Relaxed surfaces of Y2Ru2O7 (Fd-3m)

Miller indices refer to the conventional cell with roughly a = 10.3 Å. A slab's termination, or an adsorbate's site, needn't be the most stable one. Unless it was free, the lattice is the bulk crystal's, which may come from another functional.

A (110) slab with H added as an adsorbate (1 H, 56 O, 16 Ru and 16 Y atoms, net moment 0.9 μB), relaxed in r2SCAN with the first 46 atoms held:
89
Lattice="7.177 0 0 0 10.145 0 0 0 30.2172" pbc="T T F"
O 1.969 8.88 6.544
O 5.182 8.891 6.534
Ru 3.59 9.945 6.808
Y 0.021 0.052 6.874
O 2.125 1.237 7.027
O 5.095 1.234 7.026
O 3.588 6.401 8.437
O 0.011 1.561 8.542
Ru 1.866 2.392 8.519
Ru 5.327 2.389 8.519
O 3.594 3.215 8.481
O 7.173 6.08 8.475
Y 1.802 7.591 8.529
Y 5.367 7.59 8.537
O 7.168 8.922 8.538
O 3.582 9.27 8.582
O 1.517 3.809 9.906
O 5.663 3.827 9.878
O 2.065 1.279 10.072
O 5.124 1.262 10.056
Y 3.576 5.006 10.061
Ru 7.167 5.142 10.156
Ru 3.597 0.022 10.328
Y 0.016 10.104 10.369
O 1.545 6.333 10.57
O 5.625 6.323 10.585
O 2.068 8.892 10.575
O 5.107 8.891 10.59
O 3.589 3.849 12.003
O 7.173 4.262 12
O 3.588 0.876 12.096
O 0.002 1.312 12.098
Y 1.762 2.639 12.063
Y 5.408 2.628 12.082
O 3.589 6.796 12.097
Ru 1.802 7.613 12.09
Ru 5.379 7.615 12.079
O 0.004 8.468 12.1
O 1.511 6.369 13.591
O 5.652 6.375 13.608
O 2.077 8.904 13.604
O 5.117 8.909 13.615
Ru 0.008 5.104 13.841
Y 3.601 5.134 13.797
Ru 3.581 0.031 13.877
Y 7.165 0.061 13.92
O 2.077 1.293 14.126
O 5.112 1.305 14.114
O 1.514 3.832 14.109
O 5.649 3.836 14.103
O 7.176 1.724 15.622
Ru 1.789 2.542 15.623
Ru 5.386 2.544 15.641
O 3.592 3.398 15.616
O 7.163 5.944 15.611
O 3.583 6.405 15.593
Y 1.824 7.724 15.63
Y 5.367 7.69 15.65
O 7.173 8.94 15.735
O 3.593 9.338 15.735
O 2.049 1.28 17.149
O 5.147 1.26 17.141
O 1.517 3.834 17.11
O 5.677 3.825 17.153
Y 3.574 5.071 17.337
Ru 0 5.086 17.382
Ru 3.599 0.082 17.589
O 1.514 6.372 17.588
O 5.663 6.374 17.642
Y 7.137 10.134 17.667
O 2.068 8.914 17.855
O 5.085 8.89 17.912
O 3.541 3.904 19.133
O 3.523 6.661 19.099
Ru 1.654 7.505 19.138
O 3.623 1.04 19.239
Y 1.812 2.526 19.181
Y 5.406 2.65 19.187
O 0.146 4.266 19.208
O 7.147 1.397 19.287
Ru 5.41 7.464 19.283
O 7.134 8.364 19.254
Ru 6.672 5.617 20.477
O 1.308 6.38 20.664
Y 3.452 5.234 20.826
O 5.431 4.252 20.99
O 5.239 6.892 21.094
O 2.141 3.46 21.32
H 1.531 3.294 22.041

A (110) slab (56 O, 16 Ru and 16 Y atoms), relaxed in HSE06+D4 with the first 46 atoms held:
88
Lattice="7.177 0 0 0 10.145 0 0 0 30.2172" pbc="T T F"
O 1.969 8.88 6.544
O 5.182 8.891 6.534
Ru 3.59 9.945 6.808
Y 0.021 0.052 6.874
O 2.125 1.237 7.027
O 5.095 1.234 7.026
O 3.588 6.401 8.437
O 0.011 1.561 8.542
Ru 1.866 2.392 8.519
Ru 5.327 2.389 8.519
O 3.594 3.215 8.481
O 7.173 6.08 8.475
Y 1.802 7.591 8.529
Y 5.367 7.59 8.537
O 7.168 8.922 8.538
O 3.582 9.27 8.582
O 1.517 3.809 9.906
O 5.663 3.827 9.878
O 2.065 1.279 10.072
O 5.124 1.262 10.056
Y 3.576 5.006 10.061
Ru 7.167 5.142 10.156
Ru 3.597 0.022 10.328
Y 0.016 10.104 10.369
O 1.545 6.333 10.57
O 5.625 6.323 10.585
O 2.068 8.892 10.575
O 5.107 8.891 10.59
O 3.589 3.849 12.003
O 7.173 4.262 12
O 3.588 0.876 12.096
O 0.002 1.312 12.098
Y 1.762 2.639 12.063
Y 5.408 2.628 12.082
O 3.589 6.796 12.097
Ru 1.802 7.613 12.09
Ru 5.379 7.615 12.079
O 0.004 8.468 12.1
O 1.511 6.369 13.591
O 5.652 6.375 13.608
O 2.077 8.904 13.604
O 5.117 8.909 13.615
Ru 0.008 5.104 13.841
Y 3.601 5.134 13.797
Ru 3.581 0.031 13.877
Y 7.165 0.061 13.92
O 2.09 1.293 14.114
O 5.096 1.298 14.101
O 1.505 3.836 14.1
O 5.661 3.839 14.092
O 7.176 1.734 15.562
Ru 1.785 2.541 15.591
Ru 5.391 2.544 15.597
O 3.587 3.389 15.591
O 0 5.946 15.599
O 3.586 6.399 15.589
Y 1.828 7.718 15.611
Y 5.351 7.712 15.599
O 0 8.911 15.687
O 3.589 9.338 15.686
O 2.037 1.271 17.085
O 5.146 1.262 17.076
O 1.506 3.835 17.076
O 5.677 3.833 17.062
Y 3.576 5.032 17.283
Ru 7.169 5.087 17.323
Ru 3.597 0.08 17.51
O 1.524 6.34 17.592
O 5.646 6.328 17.606
Y 0.008 10.073 17.613
O 2.067 8.89 17.767
O 5.108 8.905 17.786
Y 1.784 2.527 19.096
Y 5.401 2.521 19.083
O 3.601 3.851 19.1
O 0.006 4.195 19.062
O 3.578 6.645 19.069
Ru 1.726 7.47 19.102
Ru 5.434 7.465 19.103
O 3.593 1.022 19.161
O 0.002 1.351 19.203
O 7.17 8.284 19.156
O 1.485 6.337 20.587
O 5.656 6.332 20.589
Y 3.562 5.154 20.729
Ru 7.172 4.884 20.814
O 1.603 3.848 21.069
O 5.612 3.855 21.092

A (110) slab with H added as an adsorbate (1 H, 56 O, 16 Ru and 16 Y atoms, net moment 1 μB), relaxed in HSE06+D4 with the first 46 atoms held:
89
Lattice="7.177 0 0 0 10.145 0 0 0 30.2172" pbc="T T F"
O 1.969 8.88 6.544
O 5.182 8.891 6.534
Ru 3.59 9.945 6.808
Y 0.021 0.052 6.874
O 2.125 1.237 7.027
O 5.095 1.234 7.026
O 3.588 6.401 8.437
O 0.011 1.561 8.542
Ru 1.866 2.392 8.519
Ru 5.327 2.389 8.519
O 3.594 3.215 8.481
O 7.173 6.08 8.475
Y 1.802 7.591 8.529
Y 5.367 7.59 8.537
O 7.168 8.922 8.538
O 3.582 9.27 8.582
O 1.517 3.809 9.906
O 5.663 3.827 9.878
O 2.065 1.279 10.072
O 5.124 1.262 10.056
Y 3.576 5.006 10.061
Ru 7.167 5.142 10.156
Ru 3.597 0.022 10.328
Y 0.016 10.104 10.369
O 1.545 6.333 10.57
O 5.625 6.323 10.585
O 2.068 8.892 10.575
O 5.107 8.891 10.59
O 3.589 3.849 12.003
O 7.173 4.262 12
O 3.588 0.876 12.096
O 0.002 1.312 12.098
Y 1.762 2.639 12.063
Y 5.408 2.628 12.082
O 3.589 6.796 12.097
Ru 1.802 7.613 12.09
Ru 5.379 7.615 12.079
O 0.004 8.468 12.1
O 1.511 6.369 13.591
O 5.652 6.375 13.608
O 2.077 8.904 13.604
O 5.117 8.909 13.615
Ru 0.008 5.104 13.841
Y 3.601 5.134 13.797
Ru 3.581 0.031 13.877
Y 7.165 0.061 13.92
O 2.089 1.29 14.11
O 5.096 1.301 14.103
O 1.507 3.837 14.094
O 5.665 3.839 14.091
O 0.002 1.735 15.566
Ru 1.789 2.546 15.583
Ru 5.393 2.547 15.599
O 3.595 3.395 15.582
O 7.155 5.939 15.61
O 3.587 6.416 15.569
Y 1.832 7.73 15.603
Y 5.369 7.691 15.6
O 0 8.92 15.692
O 3.586 9.34 15.687
O 1.515 3.842 17.042
O 2.044 1.273 17.083
O 5.148 1.261 17.071
O 5.682 3.833 17.083
Ru 0.006 5.077 17.34
Y 3.574 5.059 17.271
Ru 3.597 0.082 17.509
O 5.635 6.333 17.642
O 1.523 6.358 17.566
Y 7.167 10.101 17.613
O 2.051 8.909 17.775
O 5.1 8.889 17.776
O 3.529 6.68 19.05
O 3.628 1.025 19.145
Y 1.819 2.514 19.075
Y 5.403 2.596 19.067
O 3.56 3.893 19.051
O 0.151 4.229 19.111
Ru 1.677 7.491 19.075
Ru 5.366 7.52 19.132
O 7.164 1.39 19.2
O 7.142 8.32 19.174
Ru 6.802 5.358 20.627
O 1.37 6.324 20.575
Y 3.511 5.195 20.729
O 5.453 4.094 20.947
O 5.416 6.768 20.9
O 2.157 3.456 21.221
H 1.646 3.212 21.991
